Relaxed surfaces of IrCo4Ga8 (P4/mmm)

Miller indices refer to the conventional cell with roughly a = 5.8 Å, c = 5.5 Å. A slab's termination, or an adsorbate's site, needn't be the most stable one. Unless it was free, the lattice is the bulk crystal's, which may come from another functional.

A (110) slab (12 Co, 24 Ga and 3 Ir atoms), relaxed in r2SCAN with the first 13 atoms held:
39
Lattice="5.4986 0 0 0 8.1845 0 0 0 24.6207" pbc="T T F"
Co 0 2.046 11.322
Co 2.749 2.046 11.322
Ga 1.423 4.092 11.252
Ga 4.075 4.092 11.252
Co 0 6.138 11.322
Co 2.749 6.138 11.322
Ga 1.423 0 11.392
Ga 4.075 0 11.392
Ga 1.423 1.976 13.368
Ga 4.075 1.976 13.368
Ir 0 4.092 13.368
Ga 1.423 6.208 13.368
Ga 4.075 6.208 13.368
Ga 1.4 0 7.01
Ga 4.099 0 7.01
Ga 1.318 4.092 7.044
Ga 4.181 4.092 7.044
Co 2.749 2.109 7.236
Co 2.749 6.075 7.236
Co 0 2.008 7.335
Co 0 6.176 7.335
Ir 0 0 9.321
Ga 1.425 2.116 9.258
Ga 4.074 2.116 9.258
Ga 1.425 6.069 9.258
Ga 4.074 6.069 9.258
Ga 1.42 0 15.318
Ga 4.079 0 15.318
Co 0 2.074 15.408
Co 2.749 2.091 15.386
Co 0 6.111 15.409
Co 2.749 6.094 15.385
Ga 1.398 4.092 15.565
Ga 4.101 4.092 15.565
Ir 0 0 17.396
Ga 1.492 1.892 17.509
Ga 4.007 1.892 17.509
Ga 1.492 6.292 17.509
Ga 4.007 6.292 17.509

A (101) slab (12 Co, 24 Ga and 3 Ir atoms, net moment 1.7 μB), relaxed in r2SCAN with the first 13 atoms held:
39
Lattice="5.7873 0 0 0 7.983 0 0 0 24.3562" pbc="T T F"
Co 2.894 1.486 11.147
Ga 1.397 3.412 11.146
Ga 4.39 3.412 11.146
Co 0 5.477 11.147
Ir 2.894 5.477 11.147
Ga 1.397 7.542 11.149
Ga 4.39 7.542 11.149
Ga 1.397 1.386 13.071
Ga 4.39 1.386 13.071
Co 2.894 3.379 13.141
Co 0 7.371 13.141
Ga 1.397 5.373 13.21
Ga 4.39 5.373 13.21
Ga 1.298 7.606 7.028
Ga 4.489 7.606 7.028
Ir 2.894 1.531 7.138
Ga 1.549 3.686 7.125
Ga 4.239 3.686 7.125
Co 2.894 5.804 7.232
Co 0 1.793 7.259
Ga 1.361 5.603 9.036
Ga 4.427 5.603 9.036
Ga 1.45 1.584 9.181
Ga 4.337 1.584 9.181
Co 0 3.571 9.204
Co 2.894 7.556 9.278
Co 0 1.316 15.071
Ir 2.894 1.32 15.133
Co 2.894 5.256 15.095
Ga 1.383 7.216 15.135
Ga 4.404 7.216 15.135
Ga 1.4 3.367 15.171
Ga 4.387 3.367 15.171
Co 2.894 7.12 16.944
Co 0 3.127 17.079
Ga 1.444 5.196 17.208
Ga 4.343 5.196 17.208
Ga 1.411 1.044 17.303
Ga 4.377 1.044 17.303

A (221) slab (24 Co, 48 Ga and 6 Ir atoms), relaxed in r2SCAN with the first 30 atoms held:
78
Lattice="8.1845 0 0 4.0922 11.734 0 0 0 25.8916" pbc="T T F"
Ga 8.184 10.952 10.995
Ga 2.116 5.06 11.061
Ga 6.068 5.06 11.061
Ga 4.092 10.903 11.127
Co 2.046 0.436 11.523
Co 6.138 0.436 11.523
Ga 4.092 1.703 11.92
Ga 6.068 7.546 11.986
Ga 10.301 7.546 11.986
Ga 8.184 1.654 12.052
Co 2.046 3.013 12.482
Co 6.138 3.013 12.482
Ir 8.184 8.88 12.482
Ga 4.092 4.371 12.913
Ga 8.184 4.322 13.044
Ga 6.068 10.214 12.979
Ga 10.301 10.214 12.979
Co 2.046 5.589 13.441
Co 6.138 5.589 13.441
Ga 4.092 6.857 13.838
Ga 1.976 0.965 13.904
Ga 6.208 0.965 13.904
Ga 8.184 6.808 13.969
Ir 4.092 2.299 14.4
Co 6.138 8.166 14.4
Co 10.231 8.166 14.4
Ga 4.092 9.524 14.831
Ga 1.976 3.633 14.896
Ga 6.208 3.633 14.896
Ga 8.184 9.476 14.962
Ga 4.092 0.839 7.563
Ga 8.184 0.77 7.56
Co 2.088 2.032 7.844
Co 6.097 2.032 7.845
Ga 8.184 3.37 7.907
Ga 4.092 3.424 8.055
Ga 5.838 8.702 8.08
Ga 10.531 8.703 8.081
Ir 4.093 10.302 8.684
Co 2.013 4.483 8.769
Co 6.172 4.483 8.769
Ga 4.093 5.838 8.941
Ga 8.185 5.863 8.92
Ga 6.217 11.618 9.029
Ga 10.152 11.618 9.03
Co 6.131 6.995 9.623
Co 10.239 6.995 9.623
Ga 8.185 8.314 9.913
Ga 2.124 2.422 10.108
Ga 6.061 2.423 10.108
Ga 4.092 8.223 10.262
Ir 8.185 3.72 10.601
Co 6.158 9.613 10.576
Co 10.211 9.613 10.576
Co 6.159 10.733 15.362
Co 10.21 10.733 15.362
Ga 6.145 6.103 15.731
Ga 10.225 6.103 15.731
Ga 8.184 0.316 15.763
Ga 4.092 0.243 16.016
Co 2.066 1.599 16.277
Co 6.118 1.599 16.277
Ir 4.093 7.475 16.39
Ga 8.184 2.99 16.629
Ga 6.19 8.817 16.921
Ga 10.179 8.816 16.921
Ga 4.093 2.872 16.972
Co 6.131 4.215 17.25
Co 2.055 4.214 17.25
Ga 5.937 11.249 17.755
Ga 10.432 11.247 17.753
Ga 4.093 5.317 17.887
Ga 8.185 5.412 17.863
Co 6.116 6.644 18.009
Co 10.254 6.643 18.009
Ir 8.183 1.001 18.207
Ga 1.695 2.601 18.866
Ga 6.485 2.599 18.865

A (111) slab (16 Co, 32 Ga and 4 Ir atoms), relaxed in r2SCAN:
52
Lattice="7.983 0 0 3.7874 7.0273 0 0 0 27.4515" pbc="T T F"
Co 5.818 5.908 7.462
Ga 4.211 0.118 7.758
Ga 2.357 3.487 7.794
Ga 7.929 0.145 7.982
Ga 5.931 3.491 7.954
Ir 2.125 1.217 8.701
Co 4.001 4.802 8.828
Co 6.02 1.262 8.858
Ga 9.882 5.901 9.41
Ga 8.034 2.46 9.496
Ga 4.133 2.488 9.701
Ga 5.968 5.904 9.784
Co 2.026 3.63 10.432
Co 4.175 0.117 10.502
Ga 2.14 1.296 11.243
Ga 6.195 1.405 11.219
Ga 4.129 4.764 11.229
Ga 7.995 4.765 11.195
Ir 10.063 6.016 12.027
Co 8.185 2.499 12.106
Co 6.081 6.014 12.152
Ga 0.358 0.215 12.925
Ga 4.223 0.254 12.907
Ga 2.202 3.613 12.907
Ga 6.214 3.702 12.878
Co 6.308 1.372 13.732
Co 4.191 4.874 13.719
Ga 4.244 2.536 14.526
Ga 8.361 2.524 14.544
Ga 6.164 6.179 14.544
Ga 10.166 6.062 14.574
Co 4.407 0.249 15.299
Co 2.308 3.757 15.345
Ir 6.303 3.772 15.424
Ga 6.434 1.374 16.222
Ga 2.448 1.479 16.208
Ga 4.215 4.989 16.232
Ga 8.386 4.998 16.256
Co 6.307 6.156 16.949
Co 8.43 2.687 17.019
Ga 0.452 0.291 17.749
Ga 4.558 0.296 17.667
Ga 2.415 3.87 17.954
Ga 6.491 3.876 18.042
Co 6.461 1.505 18.623
Co 4.424 5.075 18.593
Ir 2.524 1.455 18.751
Ga 4.501 2.865 19.468
Ga 10.488 6.211 19.498
Ga 8.398 2.327 19.657
Ga 6.289 6.125 19.692
Co 4.627 0.43 19.989

A (110) slab (24 Co, 48 Ga and 6 Ir atoms, net moment 0.1 μB), relaxed in r2SCAN:
78
Lattice="5.4986 0 0 0 16.369 0 0 0 26.5967" pbc="T T F"
Ga 1.496 1.896 7.122
Ga 4.002 1.896 7.122
Ga 1.501 14.505 7.103
Ga 3.998 14.505 7.103
Ir 0 0.015 7.24
Ga 1.392 12.158 8.95
Ga 4.107 12.158 8.95
Ga 1.387 4.211 9.002
Ga 4.112 4.211 9.002
Ga 1.301 8.178 8.991
Ga 4.198 8.178 8.991
Co 0 2.123 9.195
Co 2.749 2.167 9.222
Co 2.749 6.249 9.239
Co 2.749 10.115 9.213
Co 0 14.249 9.153
Co 2.749 14.208 9.214
Ga 1.425 0.005 9.307
Ga 4.074 0.005 9.307
Co 0 10.216 9.331
Co 0 6.153 9.366
Ga 1.413 1.974 11.243
Ga 4.085 1.974 11.243
Ga 1.418 10.144 11.245
Ga 4.081 10.144 11.245
Ir 0 12.312 11.201
Ga 1.408 14.406 11.222
Ga 4.091 14.406 11.222
Ir 0 4.061 11.276
Ga 1.422 6.224 11.269
Ga 4.077 6.224 11.269
Ga 1.416 16.367 13.227
Ga 4.083 16.367 13.227
Co 0 2.046 13.298
Co 2.749 2.046 13.298
Co 0 6.133 13.312
Co 2.749 6.154 13.32
Ga 1.41 8.188 13.298
Ga 4.089 8.188 13.298
Co 0 10.231 13.298
Co 2.749 10.231 13.298
Ga 1.41 12.273 13.299
Ga 4.089 12.273 13.299
Co 0 14.328 13.285
Co 2.749 14.307 13.277
Ga 1.416 4.094 13.37
Ga 4.083 4.094 13.37
Ir 0 0.031 15.321
Ga 1.422 14.237 15.328
Ga 4.077 14.237 15.328
Ga 1.413 2.119 15.354
Ga 4.085 2.119 15.354
Ga 1.408 6.055 15.375
Ga 4.091 6.055 15.375
Ir 0 8.149 15.395
Ga 1.418 10.317 15.352
Ga 4.081 10.317 15.352
Co 0 14.308 17.231
Ga 1.425 4.087 17.29
Ga 4.074 4.087 17.29
Co 0 10.245 17.265
Co 2.749 1.925 17.374
Co 0 1.97 17.402
Co 0 6.212 17.443
Co 2.749 6.253 17.383
Co 2.749 10.346 17.384
Co 2.749 14.212 17.358
Ga 1.392 8.303 17.647
Ga 4.107 8.303 17.647
Ga 1.301 12.283 17.606
Ga 4.198 12.283 17.606
Ga 1.387 16.25 17.595
Ga 4.112 16.25 17.595
Ir 0 4.077 19.357
Ga 1.496 2.196 19.475
Ga 4.002 2.196 19.475
Ga 1.501 5.956 19.494
Ga 3.998 5.956 19.494
